Relaxed crystal structures

CaTeF6 (Fm-3m), relaxed in r2SCAN0:
{"group": "Fm-3m", "cell": {"a": 8.621}, "sites": [["Ca", "4a", 0, 0, 0], ["Te", "4b", 0.5, 0.5, 0.5], ["F", "24e", 0.261, 0, 0]]}

Ca7GeTe8F48 (R3m), relaxed in r2SCAN0:
{"group": "R3m", "cell": {"a": 12.106, "c": 28.992}, "sites": [["Ge", "3a", 0, 0, 0.0436], ["Ca", "3a", 0, 0, 0.4877], ["Ca", "9b", -0.1744, 0.1744, 0.1744], ["Ca", "9b", 0.1593, -0.1593, 0.3381], ["Te", "9b", 0.1556, -0.1556, 0.0856], ["Te", "9b", -0.1813, 0.1813, -0.0827], ["Te", "3a", 0, 0, 0.2475], ["Te", "3a", 0, 0, 0.7477], ["F", "9b", 0.0734, -0.0734, 0.0128], ["F", "9b", 0.2264, -0.2264, 0.1243], ["F", "18c", 0.0085, -0.2489, 0.1296], ["F", "18c", 0.3181, -0.1008, 0.0534], ["F", "9b", -0.1045, 0.1045, -0.0522], ["F", "9b", -0.2423, 0.2423, -0.146], ["F", "18c", -0.3367, 0.0599, -0.0383], ["F", "18c", -0.0297, 0.2437, -0.1217], ["F", "9b", 0.069, -0.069, 0.2916], ["F", "9b", -0.0975, 0.0975, 0.2249], ["F", "9b", 0.0701, -0.0701, 0.7917], ["F", "9b", -0.0966, 0.0966, 0.7239]]}

Ca7GeTe8F48 (R3m), relaxed in r2SCAN0:
{"group": "R3m", "cell": {"a": 12.826, "c": 24.848}, "sites": [["Ge", "3a", 0, 0, 0.0858], ["Ca", "3a", 0, 0, 0.4884], ["Ca", "9b", -0.1583, 0.1583, 0.1694], ["Ca", "9b", 0.1764, -0.1764, 0.3291], ["Te", "9b", 0.1672, -0.1672, 0.0698], ["Te", "9b", -0.1684, 0.1684, -0.0915], ["Te", "3a", 0, 0, 0.2602], ["Te", "3a", 0, 0, 0.7621], ["F", "9b", 0.0662, -0.0662, 0.0429], ["F", "9b", 0.2308, -0.2308, 0.1202], ["F", "18c", 0.0317, -0.2296, 0.1193], ["F", "18c", 0.3479, -0.0814, 0.0484], ["F", "9b", -0.1171, 0.1171, -0.032], ["F", "9b", -0.2531, 0.2531, -0.1308], ["F", "18c", -0.3109, 0.118, -0.0478], ["F", "18c", 0.0228, 0.2811, -0.1093], ["F", "9b", 0.094, -0.094, 0.28], ["F", "9b", -0.065, 0.065, 0.2093], ["F", "9b", 0.0941, -0.0941, 0.7847], ["F", "9b", -0.0659, 0.0659, 0.7121]]}

CaTeF6 (R3m), relaxed in r2SCAN0:
{"group": "R3m", "cell": {"a": 6.453, "c": 12.009}, "sites": [["Ca", "3a", 0, 0, 0], ["Te", "3a", 0, 0, 0.493], ["F", "9b", 0.132, -0.132, 0.598], ["F", "9b", -0.1836, 0.1836, 0.4488]]}

Ca7SnTe8F48 (R3m), relaxed in r2SCAN0:
{"group": "R3m", "cell": {"a": 12.129, "c": 28.992}, "sites": [["Sn", "3a", 0, 0, 0.0449], ["Ca", "3a", 0, 0, 0.49], ["Ca", "9b", -0.1749, 0.1749, 0.1741], ["Ca", "9b", 0.1588, -0.1588, 0.3378], ["Te", "9b", 0.1579, -0.1579, 0.0861], ["Te", "9b", -0.1798, 0.1798, -0.0818], ["Te", "3a", 0, 0, 0.2468], ["Te", "3a", 0, 0, 0.747], ["F", "9b", 0.0825, -0.0825, 0.0122], ["F", "9b", 0.2281, -0.2281, 0.1253], ["F", "18c", 0.0086, -0.2523, 0.1298], ["F", "18c", 0.3195, -0.1036, 0.054], ["F", "9b", -0.103, 0.103, -0.0513], ["F", "9b", -0.242, 0.242, -0.1442], ["F", "18c", -0.3366, 0.0577, -0.038], ["F", "18c", -0.0291, 0.242, -0.1211], ["F", "9b", 0.0689, -0.0689, 0.2909], ["F", "9b", -0.0973, 0.0973, 0.224], ["F", "9b", 0.07, -0.07, 0.7911], ["F", "9b", -0.0965, 0.0965, 0.7231]]}

Ca7PbTe8F48 (R3m), relaxed in r2SCAN0:
{"group": "R3m", "cell": {"a": 12.079, "c": 28.952}, "sites": [["Pb", "3a", 0, 0, -0.0241], ["Ca", "3a", 0, 0, 0.4826], ["Ca", "9b", -0.1747, 0.1747, 0.1746], ["Ca", "9b", 0.1596, -0.1596, 0.3404], ["Te", "9b", 0.1493, -0.1493, 0.0847], ["Te", "9b", -0.189, 0.189, -0.0834], ["Te", "3a", 0, 0, 0.2496], ["Te", "3a", 0, 0, 0.7494], ["F", "9b", 0.0844, -0.0844, 0.024], ["F", "9b", 0.2307, -0.2307, 0.1145], ["F", "18c", -0.0016, -0.2702, 0.1298], ["F", "18c", 0.3013, -0.0886, 0.0465], ["F", "9b", -0.1187, 0.1187, -0.0427], ["F", "9b", -0.2409, 0.2409, -0.1498], ["F", "18c", -0.3465, 0.069, -0.0413], ["F", "18c", -0.03, 0.2388, -0.1163], ["F", "9b", 0.0691, -0.0691, 0.2939], ["F", "9b", -0.0974, 0.0974, 0.2262], ["F", "9b", 0.0692, -0.0692, 0.7937], ["F", "9b", -0.0975, 0.0975, 0.7265]]}

Ca6SnTe7F42 (R3), relaxed in r2SCAN:
{"group": "R3", "cell": {"a": 16.388, "c": 13.197}, "sites": [["Sn", "3a", 0, 0, 0.1745], ["Ca", "9b", 0.2313, 0.1861, 0.3333], ["Ca", "9b", -0.2389, -0.1943, -0.3214], ["Te", "9b", 0.0509, 0.2514, 0.1564], ["Te", "9b", -0.0435, -0.2393, -0.1524], ["Te", "3a", 0, 0, 0.5168], ["F", "9b", 0.0047, 0.1031, 0.084], ["F", "9b", 0.0758, 0.327, 0.276], ["F", "9b", 0.1314, 0.2104, 0.2291], ["F", "9b", -0.049, 0.159, 0.2473], ["F", "9b", -0.0392, 0.3032, 0.1373], ["F", "9b", 0.1796, 0.3691, 0.1218], ["F", "9b", -0.0124, -0.1254, -0.0886], ["F", "9b", -0.0606, -0.3417, -0.2749], ["F", "9b", 0.0854, -0.2174, -0.086], ["F", "9b", -0.1736, -0.2989, -0.0533], ["F", "9b", -0.1227, -0.211, -0.2412], ["F", "9b", 0.0514, -0.1563, -0.2522], ["F", "9b", 0.0247, 0.1374, 0.5592], ["F", "9b", -0.0147, -0.0961, 0.419]]}

LiCa7Te8F48 (R3m), relaxed in r2SCAN0:
{"group": "R3m", "cell": {"a": 12.632, "c": 25.43}, "sites": [["Li", "3a", 0, 0, 0.0268], ["Ca", "3a", 0, 0, 0.4911], ["Ca", "9b", -0.1559, 0.1559, 0.1648], ["Ca", "9b", 0.1771, -0.1771, 0.3333], ["Te", "9b", 0.1645, -0.1645, 0.0747], ["Te", "9b", -0.1655, 0.1655, -0.0906], ["Te", "3a", 0, 0, 0.2616], ["Te", "3a", 0, 0, 0.7617], ["F", "9b", 0.0742, -0.0742, 0.0578], ["F", "9b", 0.2382, -0.2382, 0.1194], ["F", "18c", 0.0379, -0.2323, 0.1277], ["F", "18c", 0.3544, -0.0516, 0.0525], ["F", "9b", -0.1045, 0.1045, -0.0387], ["F", "9b", -0.2534, 0.2534, -0.1224], ["F", "18c", -0.3044, 0.1071, -0.0448], ["F", "18c", 0.0196, 0.2672, -0.1133], ["F", "9b", 0.0948, -0.0948, 0.2829], ["F", "9b", -0.066, 0.066, 0.2117], ["F", "9b", 0.0953, -0.0953, 0.7825], ["F", "9b", -0.0656, 0.0656, 0.7119]]}

Ca7GeTe8F48 (Imm2), relaxed in r2SCAN:
{"group": "Imm2", "cell": {"a": 12.683, "b": 16.93, "c": 11.294}, "sites": [["Ge", "2a", 0, 0, 0.0521], ["Ca", "2a", 0, 0, 0.5426], ["Ca", "2b", 0, 0.5, 0.4981], ["Ca", "2b", 0, 0.5, -0.0185], ["Ca", "8e", 0.2641, 0.2526, 0.2487], ["Te", "4c", 0.2441, 0, 0.2377], ["Te", "4c", 0.2507, 0, -0.2766], ["Te", "4d", 0, 0.2534, 0.016], ["Te", "4d", 0, 0.2496, 0.4814], ["F", "4c", 0.1089, 0, -0.0453], ["F", "4c", 0.3327, 0, 0.3718], ["F", "4c", 0.1284, 0, 0.354], ["F", "4c", 0.3861, 0, 0.1615], ["F", "8e", 0.2601, 0.1158, 0.2638], ["F", "4c", 0.0921, 0, -0.284], ["F", "4c", 0.3915, 0, -0.3588], ["F", "4c", 0.3695, 0, -0.118], ["F", "4c", 0.2135, 0, -0.4413], ["F", "8e", 0.2518, 0.12, -0.3038], ["F", "4d", 0, 0.1397, 0.0089], ["F", "4d", 0, 0.3745, -0.0601], ["F", "8e", 0.1357, 0.2266, 0.1218], ["F", "8e", 0.1022, 0.2407, -0.1131], ["F", "4d", 0, 0.1291, 0.5254], ["F", "4d", 0, 0.3639, 0.5069], ["F", "8e", 0.0986, 0.2526, 0.6144], ["F", "8e", 0.1513, 0.2697, 0.3935]]}

BaCa7Te8F48 (I4mm), relaxed in r2SCAN0:
{"group": "I4mm", "cell": {"a": 12.04, "c": 17.74}, "sites": [["Ba", "2a", 0, 0, -0.0154], ["Ca", "2a", 0, 0, 0.4744], ["Ca", "4b", 0, 0.5, -0.0049], ["Ca", "8c", 0.2485, 0.2485, 0.2593], ["Te", "8c", 0.2633, 0.2633, 0.0028], ["Te", "2a", 0, 0, 0.2447], ["Te", "2a", 0, 0, -0.2677], ["Te", "4b", 0, 0.5, 0.254], ["F", "8c", 0.1499, 0.1499, 0.0072], ["F", "8c", 0.3707, 0.3707, -0.048], ["F", "16e", 0.1366, 0.3679, -0.0153], ["F", "8c", 0.2375, 0.2375, -0.1022], ["F", "8c", 0.2431, 0.2431, 0.1402], ["F", "2a", 0, 0, 0.1157], ["F", "2a", 0, 0, 0.3506], ["F", "8c", 0.117, 0.117, 0.2653], ["F", "2a", 0, 0, -0.1612], ["F", "2a", 0, 0, -0.4068], ["F", "8c", 0.1157, 0.1157, -0.2459], ["F", "4b", 0, 0.5, 0.361], ["F", "4b", 0, 0.5, 0.113], ["F", "16e", 0.1167, 0.3845, 0.2739]]}

LiCa7Te8F48 (I4mm), relaxed in r2SCAN:
{"group": "I4mm", "cell": {"a": 12.058, "c": 17.475}, "sites": [["Li", "2a", 0, 0, 0.0127], ["Ca", "2a", 0, 0, 0.4817], ["Ca", "4b", 0, 0.5, -0.0099], ["Ca", "8c", 0.2464, 0.2464, 0.2559], ["Te", "8c", 0.2449, 0.2449, -0.0002], ["Te", "2a", 0, 0, 0.2416], ["Te", "2a", 0, 0, -0.2616], ["Te", "4b", 0, 0.5, 0.2462], ["F", "8c", 0.1305, 0.1305, -0.0107], ["F", "8c", 0.3683, 0.3683, -0.0219], ["F", "16e", 0.1259, 0.3619, -0.0192], ["F", "8c", 0.2412, 0.2412, -0.1119], ["F", "8c", 0.2378, 0.2378, 0.1346], ["F", "2a", 0, 0, 0.115], ["F", "2a", 0, 0, 0.3544], ["F", "8c", 0.1179, 0.1179, 0.2632], ["F", "2a", 0, 0, -0.1538], ["F", "2a", 0, 0, -0.3776], ["F", "8c", 0.1149, 0.1149, -0.2584], ["F", "4b", 0, 0.5, 0.357], ["F", "4b", 0, 0.5, 0.1127], ["F", "16e", 0.1199, 0.3833, 0.2645]]}

LiCa7Te8F48 (I4mm), relaxed in r2SCAN0:
{"group": "I4mm", "cell": {"a": 11.919, "c": 17.763}, "sites": [["Li", "2a", 0, 0, -0.0374], ["Ca", "2a", 0, 0, 0.4935], ["Ca", "4b", 0, 0.5, -0.0127], ["Ca", "8c", 0.2525, 0.2525, 0.2559], ["Te", "8c", 0.2438, 0.2438, -0.0051], ["Te", "2a", 0, 0, 0.2531], ["Te", "2a", 0, 0, -0.2497], ["Te", "4b", 0, 0.5, 0.2468], ["F", "8c", 0.1294, 0.1294, -0.0261], ["F", "8c", 0.3637, 0.3637, -0.0223], ["F", "16e", 0.1297, 0.3625, -0.0263], ["F", "8c", 0.2487, 0.2487, -0.1119], ["F", "8c", 0.2438, 0.2438, 0.1393], ["F", "2a", 0, 0, 0.1449], ["F", "2a", 0, 0, 0.3609], ["F", "8c", 0.1145, 0.1145, 0.262], ["F", "2a", 0, 0, -0.1438], ["F", "2a", 0, 0, -0.3892], ["F", "8c", 0.1167, 0.1167, -0.23], ["F", "4b", 0, 0.5, 0.3534], ["F", "4b", 0, 0.5, 0.1054], ["F", "16e", 0.116, 0.3828, 0.2676]]}
